Relaxed point defects in SnCaTe2 (R-3m)

Each is one defect in a periodic cell, named by the atoms that it adds and removes. Nearby atoms may have rearranged, and its site needn't be the most stable one. Unless it was free, the lattice is the bulk crystal's, which may come from another functional.

Te in place of one Ca atom (Ca11Sn12Te25, charge -2), relaxed in r2SCAN+rVV10:
48
Lattice="-8.9819 2.5929 -7.4129 -2.2455 -9.075 -7.4129 -11.2274 1.2964 7.4129" pbc="T T T"
Ca -11.21 -3.858 -11.113
Te -13.45 -2.43 -9.383
Te -6.633 -6.53 -9.333
Te -11.173 -6.437 -9.283
Te -8.952 -2.63 -9.242
Sn -13.414 -4.916 -7.485
Sn -17.872 -5.155 -7.395
Sn -8.908 -5.21 -7.339
Sn -6.743 -1.351 -7.317
Sn -11.243 -1.342 -7.299
Te -8.816 -7.797 -5.623
Te -4.461 -7.756 -5.519
Te -20.225 -3.879 -5.536
Te -11.211 -3.905 -5.549
Te -15.63 -3.84 -5.48
Te -13.432 0.038 -5.473
Te -8.97 0.008 -5.506
Te -6.783 -3.872 -5.419
Ca -15.393 -6.549 -3.721
Ca -6.752 -6.465 -3.693
Ca -17.997 -2.644 -3.744
Ca -13.412 -2.574 -3.689
Ca -9.014 -2.607 -3.664
Ca -4.481 -2.474 -3.691
Ca -11.203 1.329 -3.663
Ca -6.708 1.315 -3.692
Ca -15.743 1.363 -3.715
Te -15.819 -1.34 -1.98
Te -2.177 -1.312 -1.89
Te -13.483 2.636 -1.912
Te -8.969 -5.183 -1.819
Te -11.206 -1.291 -1.849
Te -6.766 -1.246 -1.833
Te -13.506 -5.03 -1.693
Te -17.768 2.474 -1.547
Sn -15.692 -3.911 -0.051
Sn -6.819 -3.907 -0.051
Sn -13.716 -0.193 -0.077
Sn -11.196 -3.894 -0.021
Sn -4.484 0.024 0.063
Sn -8.967 0.082 0.077
Te -11.604 1.503 1.156
Te -8.962 -2.598 1.887
Te -13.462 -2.529 1.908
Te -15.681 1.327 1.907
Te -9.986 1.354 3.441
Ca -11.182 -1.369 3.791
Sn -11.246 1.299 7.377

Te in place of one Ca atom (Ca11Sn12Te25, charge -4), loosely relaxed in r2SCAN+rVV10:
48
Lattice="-8.9819 2.5929 -7.4129 -2.2455 -9.075 -7.4129 -11.2274 1.2964 7.4129" pbc="T T T"
Ca -11.227 -3.87 -11.143
Te -11.186 -6.466 -9.325
Te -6.688 -6.495 -9.328
Te -13.473 -2.609 -9.29
Te -8.957 -2.566 -9.323
Sn -17.955 -5.259 -7.4
Sn -13.443 -5.202 -7.385
Sn -8.905 -5.143 -7.345
Sn -4.615 -4.955 -7.277
Sn -6.589 -1.517 -7.285
Sn -11.136 -1.339 -7.336
Te -8.964 -7.815 -5.607
Te -20.238 -3.903 -5.604
Te -11.246 -3.87 -5.605
Te -8.907 -0.084 -5.556
Te -4.528 -7.671 -5.548
Te -15.666 -3.927 -5.539
Te -13.373 0.052 -5.54
Te -6.973 -4.015 -5.171
Ca -18.06 -2.657 -3.804
Ca -13.463 -2.553 -3.771
Ca -15.666 1.267 -3.776
Ca -11.132 1.345 -3.799
Ca -15.286 -6.475 -3.67
Ca -4.493 -2.602 -3.66
Ca -6.718 1.277 -3.732
Ca -6.801 -6.589 -3.622
Ca -9.107 -2.595 -3.621
Te -12.099 -6.975 -3.335
Te -15.87 -1.393 -2.166
Te -11.269 -1.254 -1.91
Te -6.739 -1.305 -1.878
Te -2.204 -1.295 -1.94
Te -13.447 2.524 -1.909
Te -8.987 -5.198 -1.735
Te -13.777 -4.666 -1.515
Te -17.654 2.065 -1.532
Sn -13.149 -7.597 -0.736
Sn -13.628 -0.099 -0.151
Sn -6.804 -3.937 -0.116
Sn -11.281 -3.856 0.016
Sn -8.97 0.027 0.029
Sn -4.473 0.095 0.075
Te -11.566 1.096 1.375
Te -8.986 -2.536 1.871
Te -13.449 -2.523 1.982
Te -15.644 1.279 1.984
Ca -10.995 -0.932 3.734

Te in place of one Ca atom (Ca11Sn12Te25, charge -1, atomic moments summing to 0.6 μB), relaxed in r2SCAN+rVV10:
48
Lattice="-8.9819 2.5929 -7.4129 -2.2455 -9.075 -7.4129 -11.2274 1.2964 7.4129" pbc="T T T"
Ca -11.191 -3.853 -11.136
Te -13.464 -2.536 -9.352
Te -6.661 -6.485 -9.308
Te -11.16 -6.442 -9.306
Te -8.942 -2.557 -9.287
Sn -13.413 -5.045 -7.474
Sn -17.88 -5.165 -7.399
Sn -8.958 -5.185 -7.365
Sn -4.515 -5.188 -7.406
Sn -11.244 -1.37 -7.333
Sn -6.766 -1.376 -7.337
Te -8.941 -7.782 -5.603
Te -20.202 -3.876 -5.553
Te -11.218 -3.897 -5.569
Te -4.472 -7.76 -5.541
Te -15.651 -3.876 -5.505
Te -13.417 0.031 -5.507
Te -8.96 -0.004 -5.533
Te -6.773 -3.895 -5.424
Te -12.26 -7.31 -3.703
Ca -15.516 -6.522 -3.68
Ca -6.782 -6.503 -3.697
Ca -17.986 -2.608 -3.749
Ca -13.417 -2.574 -3.719
Ca -9.029 -2.626 -3.681
Ca -4.445 -2.542 -3.697
Ca -15.67 1.331 -3.73
Ca -11.197 1.314 -3.686
Ca -6.688 1.316 -3.721
Te -15.769 -1.332 -1.93
Te -11.208 -1.285 -1.869
Te -6.721 -1.29 -1.905
Te -2.213 -1.298 -1.863
Te -13.447 2.615 -1.886
Te -8.973 -5.193 -1.822
Te -13.558 -4.99 -1.67
Te -17.775 2.394 -1.621
Sn -6.811 -3.931 -0.074
Sn -13.701 -0.15 -0.077
Sn -8.884 0.011 -0.05
Sn -11.177 -3.866 -0.001
Sn -0.07 -0.024 0.004
Sn -4.544 0.027 0.062
Te -11.419 1.291 1.341
Te -13.44 -2.529 1.896
Te -8.958 -2.533 1.897
Te -15.659 1.306 1.9
Ca -11.164 -1.175 3.749

Te in place of one Ca atom (Ca11Sn12Te25, charge -3, atomic moments summing to 0.6 μB), loosely relaxed in r2SCAN+rVV10:
48
Lattice="-8.9819 2.5929 -7.4129 -2.2455 -9.075 -7.4129 -11.2274 1.2964 7.4129" pbc="T T T"
Ca -11.221 -3.888 -11.157
Te -11.173 -6.477 -9.319
Te -6.699 -6.504 -9.317
Te -13.456 -2.615 -9.297
Te -8.97 -2.588 -9.318
Sn -17.924 -5.231 -7.425
Sn -13.428 -5.205 -7.387
Sn -8.962 -5.184 -7.375
Sn -4.681 -5.055 -7.279
Sn -6.648 -1.458 -7.348
Sn -11.161 -1.353 -7.337
Te -9.01 -7.809 -5.554
Te -4.524 -7.704 -5.551
Te -20.214 -3.897 -5.614
Te -15.676 -3.926 -5.551
Te -11.242 -3.867 -5.588
Te -8.932 -0.041 -5.57
Te -13.382 0.056 -5.54
Te -6.889 -3.992 -5.286
Ca -18.028 -2.646 -3.785
Ca -13.481 -2.516 -3.774
Ca -15.657 1.244 -3.759
Ca -11.147 1.335 -3.777
Ca -6.707 1.278 -3.756
Ca -15.355 -6.477 -3.668
Ca -9.056 -2.583 -3.671
Ca -4.466 -2.596 -3.683
Ca -6.776 -6.569 -3.649
Te -12.161 -6.733 -3.136
Te -15.873 -1.378 -2.044
Te -11.232 -1.268 -1.92
Te -6.715 -1.306 -1.9
Te -2.211 -1.289 -1.92
Te -13.443 2.535 -1.899
Te -8.931 -5.169 -1.779
Te -13.755 -4.646 -1.566
Te -17.724 2.142 -1.637
Sn -13.208 -7.706 -0.585
Sn -6.779 -3.933 -0.132
Sn -13.557 -0.095 -0.103
Sn -11.233 -3.85 0
Sn -8.953 0.001 0.013
Sn -4.524 0.077 0.09
Te -11.451 1.089 1.464
Te -13.45 -2.558 1.938
Te -8.972 -2.556 1.874
Te -15.643 1.29 1.929
Ca -11.101 -1.094 3.728

Ca in place of one Te atom (Ca13Sn12Te23, charge +2), relaxed in r2SCAN+rVV10:
48
Lattice="-8.9819 2.5929 -7.4129 -2.2455 -9.075 -7.4129 -11.2274 1.2964 7.4129" pbc="T T T"
Ca -11.241 -3.916 -11.091
Te -6.658 -6.47 -9.351
Te -13.523 -2.535 -9.337
Te -8.93 -2.53 -9.346
Sn -13.842 -4.976 -7.74
Sn -8.54 -4.934 -7.703
Ca -11.188 -6.453 -7.374
Sn -18.065 -5.171 -7.44
Sn -11.226 -1.278 -7.36
Te -9.001 -7.788 -5.576
Te -15.74 -3.904 -5.623
Te -11.259 -3.888 -5.575
Te -6.706 -3.867 -5.611
Te -13.45 0.022 -5.551
Te -4.491 -7.787 -5.532
Te -20.258 -3.921 -5.523
Te -8.994 0.012 -5.53
Ca -15.651 -6.511 -3.774
Ca -6.785 -6.481 -3.789
Ca -17.964 -2.588 -3.772
Ca -13.505 -2.626 -3.775
Ca -9.008 -2.636 -3.791
Ca -4.425 -2.557 -3.782
Ca -15.765 1.294 -3.777
Ca -11.208 -6.468 -3.662
Ca -11.201 1.312 -3.677
Ca -6.77 1.297 -3.679
Te -13.469 -5.194 -1.887
Te -8.961 -5.176 -1.879
Te -11.265 -1.369 -1.919
Te -6.71 -1.38 -1.926
Te -15.706 -1.289 -1.906
Te -2.241 -1.293 -1.897
Te -17.968 2.596 -1.888
Te -13.548 2.592 -1.916
Sn -8.98 -0.419 -0.335
Sn -11.266 -3.98 -0.029
Sn -15.615 -3.876 -0.037
Sn -6.743 -3.893 -0.036
Sn -13.465 0.006 -0.007
Sn -0.044 -0.025 -0.011
Sn -17.906 0.085 -0.031
Sn -4.473 -0.006 0.054
Te -9.004 -2.595 1.789
Te -11.207 1.314 1.803
Te -13.451 -2.628 1.857
Te -15.742 1.335 1.859
Ca -11.218 -1.221 3.64

Ca in place of one Te atom (Ca13Sn12Te23, charge +4), relaxed in r2SCAN+rVV10:
48
Lattice="-8.9819 2.5929 -7.4129 -2.2455 -9.075 -7.4129 -11.2274 1.2964 7.4129" pbc="T T T"
Ca -11.219 -3.714 -11.289
Te -6.724 -6.473 -9.332
Te -13.462 -2.588 -9.332
Te -8.969 -2.583 -9.332
Sn -13.886 -4.959 -7.564
Sn -8.53 -4.926 -7.567
Sn -18.077 -5.189 -7.503
Sn -11.235 -1.28 -7.379
Sn -9.038 2.562 -7.396
Ca -11.191 -6.462 -7.144
Te -15.725 -3.884 -5.653
Te -6.727 -3.879 -5.629
Te -13.543 -0.032 -5.627
Te -8.985 -7.801 -5.517
Te -4.458 -7.793 -5.499
Te -20.232 -3.898 -5.542
Te -11.259 -3.874 -5.522
Te -8.983 0.048 -5.492
Ca -11.38 1.213 -3.864
Ca -6.579 1.218 -3.876
Ca -6.759 -6.479 -3.772
Ca -8.993 -2.616 -3.777
Ca -15.68 -6.511 -3.741
Ca -17.988 -2.603 -3.731
Ca -13.498 -2.618 -3.747
Ca -4.427 -2.558 -3.743
Ca -15.751 1.294 -3.745
Ca -11.221 -6.477 -3.592
Te -13.495 -5.188 -1.875
Te -8.968 -5.177 -1.887
Te -15.725 -1.301 -1.913
Te -11.21 -1.325 -1.928
Te -6.725 -1.299 -1.922
Te -2.248 -1.298 -1.87
Te -17.975 2.572 -1.876
Te -13.477 2.615 -1.919
Sn -8.995 -0.47 -0.165
Sn -11.289 -3.983 -0.089
Sn -15.612 -3.875 -0.064
Sn -6.739 -3.892 -0.127
Sn -13.426 0.028 -0.085
Sn -17.901 0.086 -0.063
Sn -4.479 -0.01 0.036
Te -8.979 -2.59 1.754
Te -13.471 -2.518 1.765
Te -15.654 1.266 1.764
Te -11.236 1.299 1.847
Ca -11.233 -1.246 3.669

Ca in place of one Te atom (Ca13Sn12Te23, charge -2), loosely relaxed in r2SCAN+rVV10:
48
Lattice="-8.9819 2.5929 -7.4129 -2.2455 -9.075 -7.4129 -11.2274 1.2964 7.4129" pbc="T T T"
Ca -11.228 -3.919 -11.063
Sn -11.222 -6.53 -9.325
Te -6.711 -6.486 -9.275
Te -13.479 -2.56 -9.273
Te -8.984 -2.542 -9.263
Sn -13.197 -5.344 -7.666
Sn -9.261 -5.355 -7.639
Sn -22.441 -5.181 -7.412
Sn -4.564 -5.167 -7.352
Sn -15.681 -1.332 -7.375
Sn -11.223 -1.343 -7.379
Sn -6.759 -1.333 -7.369
Sn -17.901 -5.14 -7.347
Te -8.984 -7.8 -5.504
Te -4.51 -7.763 -5.539
Te -20.212 -3.883 -5.534
Te -11.233 -3.866 -5.492
Te -15.796 -3.838 -5.466
Te -6.656 -3.829 -5.476
Te -13.484 -0.002 -5.502
Te -8.991 -0.008 -5.536
Ca -15.703 -6.464 -3.712
Ca -11.232 -6.478 -3.7
Ca -6.747 -6.462 -3.712
Ca -17.988 -2.559 -3.683
Ca -13.487 -2.603 -3.694
Ca -8.959 -2.594 -3.703
Ca -4.471 -2.562 -3.669
Ca -15.731 1.298 -3.687
Ca -11.207 1.315 -3.66
Ca -6.76 1.312 -3.662
Te -13.467 -5.193 -1.851
Te -8.973 -5.174 -1.869
Te -11.235 -1.328 -1.851
Te -17.96 2.607 -1.851
Te -13.487 2.603 -1.879
Te -15.719 -1.288 -1.844
Te -6.724 -1.311 -1.829
Te -2.226 -1.274 -1.844
Sn -11.236 -3.893 0.017
Sn -13.47 0.014 0.026
Ca -8.99 0.038 0.005
Sn -4.499 0.03 0.017
Te -13.465 -2.589 1.892
Te -8.998 -2.579 1.878
Te -15.721 1.326 1.897
Te -11.236 1.281 1.904
Ca -11.223 -1.28 3.722

Ca in place of one Te atom (Ca13Sn12Te23, charge -4), loosely relaxed in r2SCAN+rVV10:
48
Lattice="-8.9819 2.5929 -7.4129 -2.2455 -9.075 -7.4129 -11.2274 1.2964 7.4129" pbc="T T T"
Ca -11.505 -4.018 -11.174
Te -9.141 -2.523 -9.409
Sn -11.652 -6.97 -9.33
Te -6.778 -6.621 -9.342
Te -13.598 -2.568 -9.337
Ca -9.356 -5.363 -8.526
Sn -13.241 -5.178 -7.781
Sn -11.329 -1.374 -7.461
Sn -9.032 2.51 -7.371
Sn -17.984 -5.34 -7.31
Sn -15.89 -1.335 -7.337
Sn -8.942 -5.246 -5.67
Te -11.589 -3.891 -5.662
Te -4.687 -7.832 -5.613
Te -9.098 -0.215 -5.59
Te -13.64 -0.122 -5.555
Te -15.922 -3.967 -5.512
Te -6.335 -3.786 -5.486
Te -20.359 -4.015 -5.421
Ca -11.432 1.165 -3.935
Ca -18.064 -2.602 -3.763
Ca -6.894 -6.585 -3.663
Ca -15.799 -6.543 -3.724
Ca -8.825 -2.835 -3.684
Ca -13.728 -2.727 -3.714
Ca -15.87 1.117 -3.668
Ca -6.915 1.071 -3.71
Ca -11.096 -6.466 -3.561
Ca -4.345 -2.532 -3.641
Te -11.252 -1.796 -2.231
Te -13.714 2.489 -1.959
Te -6.726 -1.458 -1.875
Te -15.844 -1.41 -1.869
Te -13.513 -5.307 -1.835
Te -2.224 -1.31 -1.811
Te -18.053 2.518 -1.834
Te -8.968 -5.285 -1.652
Sn -11.636 0.621 -0.509
Sn -15.645 -3.894 -0.013
Sn -11.316 -3.888 0.041
Sn -17.911 -0.055 0.015
Sn -4.729 -0.062 -0.024
Te -13.497 -2.676 1.83
Te -9.12 -2.626 1.826
Te -6.934 0.914 1.828
Te -15.801 1.235 1.864
Te -11.118 1.463 2.268
Ca -11.293 -1.258 3.62

Ca in place of one Te atom (Ca13Sn12Te23, charge +3, atomic moments summing to 0.3 μB), relaxed in r2SCAN+rVV10:
48
Lattice="-8.9819 2.5929 -7.4129 -2.2455 -9.075 -7.4129 -11.2274 1.2964 7.4129" pbc="T T T"
Ca -11.231 -3.85 -11.172
Te -6.684 -6.466 -9.345
Te -13.498 -2.566 -9.339
Te -8.94 -2.553 -9.343
Sn -13.877 -4.959 -7.634
Sn -8.523 -4.92 -7.634
Sn -18.079 -5.181 -7.473
Sn -11.23 -1.278 -7.367
Ca -11.186 -6.455 -7.299
Te -8.995 -7.793 -5.552
Te -15.729 -3.894 -5.639
Te -11.257 -3.884 -5.551
Te -6.719 -3.874 -5.625
Te -13.484 0.006 -5.581
Te -4.483 -7.787 -5.531
Te -20.24 -3.91 -5.539
Te -8.99 0.017 -5.526
Ca -15.662 -6.513 -3.76
Ca -6.776 -6.483 -3.781
Ca -17.972 -2.594 -3.755
Ca -13.498 -2.621 -3.762
Ca -9.005 -2.628 -3.783
Ca -4.429 -2.558 -3.764
Ca -15.756 1.298 -3.759
Ca -11.264 1.278 -3.755
Ca -6.703 1.272 -3.759
Ca -11.212 -6.47 -3.633
Te -13.48 -5.19 -1.884
Te -8.963 -5.176 -1.88
Te -15.714 -1.295 -1.913
Te -11.24 -1.347 -1.918
Te -6.724 -1.342 -1.928
Te -2.247 -1.298 -1.889
Te -17.972 2.589 -1.885
Te -13.515 2.602 -1.91
Sn -8.988 -0.462 -0.228
Sn -11.285 -3.989 -0.062
Sn -15.607 -3.875 -0.051
Sn -6.733 -3.887 -0.085
Sn -13.456 0.01 -0.036
Sn -4.476 -0.007 0.044
Sn -0.053 -0.03 -0.002
Sn -17.898 0.092 -0.05
Te -13.458 -2.591 1.825
Te -8.992 -2.591 1.771
Te -15.71 1.312 1.824
Te -11.215 1.309 1.82
Ca -11.227 -1.229 3.654

Ca in place of one Te atom (Ca13Sn12Te23, charge +1, atomic moments summing to 0.5 μB), relaxed in r2SCAN+rVV10:
48
Lattice="-8.9819 2.5929 -7.4129 -2.2455 -9.075 -7.4129 -11.2274 1.2964 7.4129" pbc="T T T"
Ca -11.299 -3.918 -11.048
Te -13.555 -2.451 -9.391
Te -6.677 -6.497 -9.318
Te -8.968 -2.527 -9.319
Sn -13.711 -4.985 -8.024
Sn -8.517 -4.912 -7.662
Sn -18.016 -5.129 -7.376
Sn -11.248 -1.28 -7.364
Ca -11.163 -6.444 -7.34
Sn -15.765 -1.317 -7.339
Te -8.991 -7.798 -5.564
Te -15.796 -3.887 -5.57
Te -11.267 -3.878 -5.571
Te -6.707 -3.867 -5.617
Te -4.505 -7.809 -5.527
Te -20.303 -3.95 -5.461
Te -13.436 0.027 -5.513
Te -9.018 0.004 -5.529
Ca -15.644 -6.487 -3.782
Ca -6.798 -6.48 -3.793
Ca -9.015 -2.651 -3.796
Ca -13.543 -2.639 -3.79
Ca -4.383 -2.535 -3.826
Ca -15.795 1.266 -3.791
Ca -11.215 -6.471 -3.656
Ca -17.983 -2.597 -3.742
Ca -6.804 1.247 -3.629
Ca -11.165 1.328 -3.584
Te -6.652 -1.453 -1.977
Te -13.468 -5.192 -1.88
Te -8.957 -5.174 -1.873
Te -11.297 -1.413 -1.934
Te -15.711 -1.294 -1.874
Te -2.229 -1.288 -1.912
Te -17.966 2.598 -1.881
Te -13.594 2.585 -1.934
Sn -8.931 -0.293 -0.657
Sn -11.203 -3.962 0.039
Sn -15.592 -3.898 -0.045
Sn -13.444 0.022 0.009
Sn -0.029 -0.016 -0.003
Sn -17.91 0.114 -0.041
Sn -4.488 -0.018 0.057
Te -9.019 -2.655 1.839
Te -11.199 1.32 1.797
Te -13.439 -2.641 1.852
Te -15.751 1.354 1.857
Ca -11.191 -1.224 3.626

Ca in place of one Te atom (Ca13Sn12Te23, charge -3, atomic moments summing to 0.6 μB), loosely relaxed in r2SCAN+rVV10:
48
Lattice="-8.9819 2.5929 -7.4129 -2.2455 -9.075 -7.4129 -11.2274 1.2964 7.4129" pbc="T T T"
Ca -11.509 -3.93 -11.215
Te -9.139 -2.467 -9.413
Sn -11.632 -7.005 -9.328
Te -6.749 -6.631 -9.329
Te -13.577 -2.557 -9.313
Ca -9.326 -5.326 -8.731
Sn -13.182 -5.178 -7.778
Sn -11.321 -1.361 -7.44
Sn -6.706 -1.348 -7.4
Sn -17.988 -5.341 -7.308
Sn -9.037 2.517 -7.344
Sn -8.996 -5.245 -5.842
Te -4.66 -7.867 -5.602
Te -11.604 -3.923 -5.588
Te -9.102 -0.198 -5.573
Te -13.672 -0.141 -5.56
Te -15.922 -3.974 -5.546
Te -20.364 -4 -5.361
Te -6.4 -3.857 -5.443
Ca -11.457 1.129 -3.925
Ca -18.038 -2.571 -3.787
Ca -15.815 -6.539 -3.722
Ca -8.843 -2.783 -3.696
Ca -13.774 -2.738 -3.695
Ca -6.873 1.045 -3.722
Ca -6.814 -6.622 -3.637
Ca -4.371 -2.535 -3.642
Ca -15.85 1.103 -3.611
Ca -11.172 -6.505 -3.546
Te -11.285 -1.814 -2.257
Te -6.74 -1.452 -1.86
Te -13.651 2.473 -1.871
Te -13.54 -5.313 -1.805
Te -8.971 -5.302 -1.765
Te -15.858 -1.422 -1.836
Te -2.251 -1.322 -1.78
Te -18.055 2.488 -1.813
Sn -11.579 0.577 -0.507
Sn -15.648 -3.918 -0.001
Sn -11.319 -3.868 0.035
Sn -6.931 -3.924 0.047
Sn -4.708 -0.071 -0.034
Te -13.499 -2.616 1.784
Te -9.095 -2.585 1.812
Te -15.789 1.221 1.841
Te -6.852 0.984 1.973
Te -11.169 1.482 2.262
Ca -11.292 -1.237 3.605

Sn in place of one Te atom (Ca12Sn13Te23, charge -2), relaxed in r2SCAN+rVV10:
48
Lattice="-8.9819 2.5929 -7.4129 -2.2455 -9.075 -7.4129 -11.2274 1.2964 7.4129" pbc="T T T"
Ca -11.231 -3.893 -11.108
Sn -11.224 -6.483 -9.341
Te -6.717 -6.504 -9.276
Te -13.466 -2.573 -9.29
Te -8.988 -2.57 -9.275
Sn -13.251 -5.305 -7.638
Sn -9.22 -5.316 -7.616
Sn -17.91 -5.154 -7.375
Sn -4.537 -5.17 -7.385
Sn -11.229 -1.335 -7.407
Sn -6.747 -1.339 -7.385
Sn -15.743 -1.309 -7.346
Te -4.506 -7.772 -5.554
Te -8.99 -0.009 -5.552
Te -8.974 -7.786 -5.517
Te -20.22 -3.889 -5.546
Te -15.796 -3.858 -5.489
Te -11.234 -3.873 -5.514
Te -6.653 -3.836 -5.49
Te -13.489 -0.008 -5.527
Ca -15.709 -6.467 -3.715
Ca -11.237 -6.488 -3.717
Ca -6.73 -6.456 -3.723
Ca -17.983 -2.595 -3.679
Ca -13.496 -2.611 -3.718
Ca -8.959 -2.599 -3.722
Ca -4.456 -2.573 -3.695
Ca -15.747 1.288 -3.72
Ca -11.222 1.302 -3.696
Ca -6.742 1.297 -3.695
Te -13.466 -5.189 -1.869
Te -8.972 -5.183 -1.882
Te -15.709 -1.293 -1.86
Te -11.233 -1.316 -1.898
Te -6.714 -1.304 -1.879
Te -2.223 -1.29 -1.866
Te -17.96 2.596 -1.867
Te -13.492 2.596 -1.899
Sn -8.974 0.247 -0.227
Sn -13.46 -7.769 -0.017
Sn -11.172 -3.858 0.036
Sn -13.436 0.022 0.009
Sn -4.531 0.023 0.005
Te -8.999 -2.657 1.914
Te -13.457 -2.589 1.867
Te -15.714 1.315 1.869
Te -11.244 1.291 1.893
Ca -11.209 -1.295 3.697

Te in place of one Sn atom (Ca23Sn22Te47, charge +2), relaxed in r2SCAN+rVV10:
92
Lattice="0 2.5929 14.8259 13.4729 -2.5929 7.4129 11.2274 11.6679 0" pbc="T T T"
Te 0 -0.001 -0.001
Te 2.156 1.241 1.792
Te 11.223 9.175 1.81
Te 8.988 5.204 1.864
Ca 6.737 -1.297 3.705
Ca 4.501 2.602 3.722
Ca 8.974 2.585 3.706
Ca 6.729 6.494 3.712
Ca 11.223 6.464 3.723
Ca 13.487 10.36 3.731
Te 4.482 0.009 5.542
Te 6.724 3.893 5.548
Te 11.231 3.865 5.545
Te 8.992 7.772 5.543
Te 13.459 7.767 5.543
Te 11.225 11.668 5.544
Te 8.975 0 5.555
Te 17.982 7.777 5.563
Sn 2.235 1.299 7.413
Sn 6.727 1.306 7.395
Sn 11.196 1.349 7.415
Sn 15.748 1.355 7.411
Sn 4.494 5.189 7.414
Sn 8.977 5.199 7.415
Sn 13.469 5.193 7.434
Sn 17.956 5.191 7.432
Sn 11.225 9.081 7.416
Sn 15.699 9.077 7.416
Sn 20.144 9.073 7.409
Te 11.339 -1.352 9.197
Te 4.497 2.584 9.288
Te 9.003 2.576 9.269
Te 13.476 2.597 9.269
Te 17.955 2.578 9.272
Te 6.747 6.485 9.262
Te 11.229 6.484 9.262
Te 15.72 6.491 9.27
Te 20.21 6.486 9.27
Te 8.984 10.381 9.285
Te 13.486 10.381 9.29
Te 17.98 10.37 9.271
Ca 8.97 0.006 11.129
Ca 13.475 0.018 11.144
Ca 2.261 3.896 11.089
Ca 6.737 3.901 11.117
Ca 11.237 3.895 11.122
Ca 15.712 3.895 11.122
Ca 8.987 7.773 11.116
Ca 13.462 7.772 11.117
Ca 17.962 7.767 11.121
Ca 22.439 7.771 11.148
Ca 11.226 11.648 11.094
Ca 15.73 11.662 11.109
Te 11.214 1.285 12.948
Te 20.203 9.083 12.949
Te 6.72 1.297 12.967
Te 15.716 1.286 12.954
Te 4.49 5.182 12.968
Te 8.979 5.176 12.968
Te 13.469 5.183 12.977
Te 17.952 5.183 12.977
Te 6.743 9.091 12.966
Te 11.222 9.069 12.969
Te 15.696 9.092 12.969
Te 13.362 13.018 13.04
Sn 4.556 2.595 14.828
Sn 9.002 2.591 14.822
Sn 13.475 2.586 14.822
Sn 6.742 6.478 14.806
Sn 11.23 6.475 14.804
Sn 15.722 6.469 14.823
Sn 20.206 6.479 14.824
Sn 8.95 10.313 14.827
Sn 13.502 10.319 14.824
Sn 17.972 10.361 14.842
Sn 22.466 10.367 14.824
Te 13.476 -0.001 16.694
Te 6.718 3.891 16.674
Te 11.241 3.9 16.695
Te 15.707 3.895 16.695
Te 13.468 7.802 16.694
Te 17.976 7.775 16.69
Te 15.725 11.668 16.683
Te 20.219 11.658 16.695
Ca 11.214 1.307 18.506
Ca 13.477 5.203 18.516
Ca 17.969 5.174 18.526
Ca 15.726 9.083 18.531
Ca 20.199 9.066 18.515
Te 13.476 2.492 20.428
Te 15.71 6.464 20.374
Te 22.544 10.426 20.445
